Relaxed structures: Fe(110) on VN(110) (rock salt structure)

The metal film is strained to fit the substrate, and the learned potential PET-MAD placed it. DFT then relaxed the substrate's upper half and the film's two nearest planes, with the rest of the film rigid.

The interface (24 Fe, 18 N and 18 V atoms), relaxed in r2SCAN+rVV10:
60
Lattice="2.894 4.0927 0 -5.788 4.0927 0 0 0 25.7305" pbc="T T F"
N -4.336 4.094 5.5
N -1.442 4.094 5.5
N 1.452 4.094 5.5
V -1.443 2.047 5.753
V -4.337 6.14 5.753
V -1.443 6.14 5.753
V -5.78 4.089 6.801
V -2.886 4.089 6.801
V 0.008 4.089 6.801
N 0.003 2.043 6.971
N -2.891 6.136 6.971
N 0.003 6.136 6.971
V -1.447 2.046 8.432
V 1.447 2.046 8.432
N -4.341 4.093 8.432
N -1.447 4.093 8.432
N 1.447 4.093 8.432
V -1.447 6.139 8.432
V -2.881 4.109 9.845
N 0.012 2.038 9.889
N -2.907 2.069 9.895
V -0.025 4.118 9.873
V 2.859 4.075 9.855
N -2.899 6.139 9.915
V -1.429 2.035 11.422
N -4.352 4.097 11.354
N -1.446 4.109 11.36
N 1.42 4.062 11.364
V -4.283 6.114 11.502
V -1.552 6.172 11.513
V -0.024 0.079 12.663
V -2.891 4.036 12.662
V -0.006 4.098 12.733
N 0.014 2.034 12.844
N -2.907 2.058 12.808
N -2.93 6.138 13.034
Fe -0.252 1.763 14.719
Fe -2.718 2.347 14.703
Fe -3.645 5.136 14.741
Fe -2.225 7.148 14.743
Fe 1.2 3.791 14.907
Fe -1.272 4.399 14.911
Fe 0.203 0.347 16.773
Fe 1.649 2.378 16.803
Fe -0.76 3.075 16.815
Fe -3.182 3.77 16.77
Fe 0.678 5.154 16.809
Fe -1.736 5.83 16.799
Fe -0.262 1.728 18.792
Fe -2.674 2.41 18.792
Fe 1.185 3.774 18.792
Fe -1.227 4.456 18.792
Fe -3.639 5.138 18.792
Fe -2.192 7.185 18.792
Fe 0.22 0.364 20.811
Fe 1.667 2.41 20.811
Fe -0.745 3.092 20.811
Fe -3.156 3.774 20.811
Fe 0.702 5.138 20.811
Fe -1.709 5.821 20.811

The substrate's slab alone (18 N and 18 V atoms), relaxed in r2SCAN+rVV10:
36
Lattice="2.894 4.0927 0 -5.788 4.0927 0 0 0 25.7305" pbc="T T F"
N -4.336 4.094 5.5
N -1.442 4.094 5.5
N 1.452 4.094 5.5
V -1.443 2.047 5.753
V -4.337 6.14 5.753
V -1.443 6.14 5.753
V -5.78 4.089 6.801
V -2.886 4.089 6.801
V 0.008 4.089 6.801
N 0.003 2.043 6.971
N -2.891 6.136 6.971
N 0.003 6.136 6.971
V -1.447 2.046 8.432
V 1.447 2.046 8.432
N -4.341 4.093 8.432
N -1.447 4.093 8.432
N 1.447 4.093 8.432
V -1.447 6.139 8.432
V -2.898 3.961 9.789
V -5.754 4.088 9.833
V -0.004 4.263 9.786
N -2.888 2.061 9.906
N -0.014 2.095 9.863
N -2.894 6.099 9.898
N -4.381 4.043 11.325
N -1.457 4.121 11.308
N 1.447 4.093 11.297
V 1.313 2.018 11.418
V -1.348 2.073 11.453
V -1.608 6.101 11.643
V -2.945 3.926 12.515
V 0.022 4.132 12.527
V -0.04 0.355 12.59
N -2.969 6.1 12.756
N -0.013 6.125 12.8
N -0.007 2.232 12.944

The substrate's slab alone (18 N and 18 V atoms), relaxed in r2SCAN+rVV10:
36
Lattice="2.894 4.0927 0 -5.788 4.0927 0 0 0 25.7305" pbc="T T F"
N -4.336 4.094 5.5
N -1.442 4.094 5.5
N 1.452 4.094 5.5
V -1.443 2.047 5.753
V -4.337 6.14 5.753
V -1.443 6.14 5.753
V -5.78 4.089 6.801
V -2.886 4.089 6.801
V 0.008 4.089 6.801
N 0.003 2.043 6.971
N -2.891 6.136 6.971
N 0.003 6.136 6.971
V -1.447 2.046 8.432
V 1.447 2.046 8.432
N -4.341 4.093 8.432
N -1.447 4.093 8.432
N 1.447 4.093 8.432
V -1.447 6.139 8.432
V -2.893 4.086 9.807
V 0.001 4.086 9.807
V -2.893 8.179 9.807
N -0.001 2.042 9.898
N -2.895 6.134 9.898
N -0.001 6.134 9.898
N -4.343 4.089 11.312
N -1.449 4.089 11.312
N 1.445 4.089 11.312
V -1.452 2.043 11.513
V 1.442 2.043 11.513
V -1.452 6.135 11.513
V -2.897 4.09 12.535
V -0.003 4.09 12.535
V 2.891 4.09 12.535
N -0.004 2.044 12.807
N -2.898 6.136 12.807
N -0.004 6.136 12.807

The strained film alone (24 Fe atoms), relaxed in r2SCAN+rVV10:
24
Lattice="2.894 4.0927 0 -5.788 4.0927 0 0 0 25.7305" pbc="T T F"
Fe -0.447 1.604 15.172
Fe -2.858 2.286 15.172
Fe 1.001 3.65 15.172
Fe -1.411 4.332 15.172
Fe -3.823 5.014 15.172
Fe -2.376 7.061 15.172
Fe 0.042 0.242 17.134
Fe 1.489 2.288 17.134
Fe -0.922 2.97 17.134
Fe -3.334 3.653 17.134
Fe 0.525 5.017 17.134
Fe -1.887 5.699 17.134
Fe -0.459 1.6 19.136
Fe -2.871 2.282 19.136
Fe 0.988 3.646 19.136
Fe -1.424 4.328 19.136
Fe -3.836 5.01 19.136
Fe -2.389 7.057 19.136
Fe 0.023 0.235 21.154
Fe 1.47 2.282 21.154
Fe -0.942 2.964 21.154
Fe -3.353 3.646 21.154
Fe 0.505 5.01 21.154
Fe -1.906 5.692 21.154

The substrate's slab alone (18 N and 18 V atoms), relaxed in r2SCAN+rVV10:
36
Lattice="2.894 4.0927 0 -5.788 4.0927 0 0 0 25.7305" pbc="T T F"
N -4.336 4.094 5.5
N -1.442 4.094 5.5
N 1.452 4.094 5.5
V -1.443 2.047 5.753
V -4.337 6.14 5.753
V -1.443 6.14 5.753
V -5.78 4.089 6.801
V -2.886 4.089 6.801
V 0.008 4.089 6.801
N 0.003 2.043 6.971
N -2.891 6.136 6.971
N 0.003 6.136 6.971
V -1.447 2.046 8.432
V 1.447 2.046 8.432
N -4.341 4.093 8.432
N -1.447 4.093 8.432
N 1.447 4.093 8.432
V -1.447 6.139 8.432
V -2.886 4.097 9.815
V -0.006 4.137 9.846
V -2.897 8.137 9.845
N 0 2.043 9.9
N -2.889 2.063 9.887
N -2.899 6.12 9.953
V -1.422 2.064 11.429
N -4.373 4.056 11.354
N -1.467 4.128 11.354
N 1.435 4.09 11.355
V 1.353 2.039 11.506
V -1.575 6.116 11.649
V -2.959 3.884 12.614
V -0.013 4.112 12.576
V -0.016 0.269 12.654
N -2.93 6.125 12.775
N -0.034 2.181 12.94
N -0.018 6.068 12.868
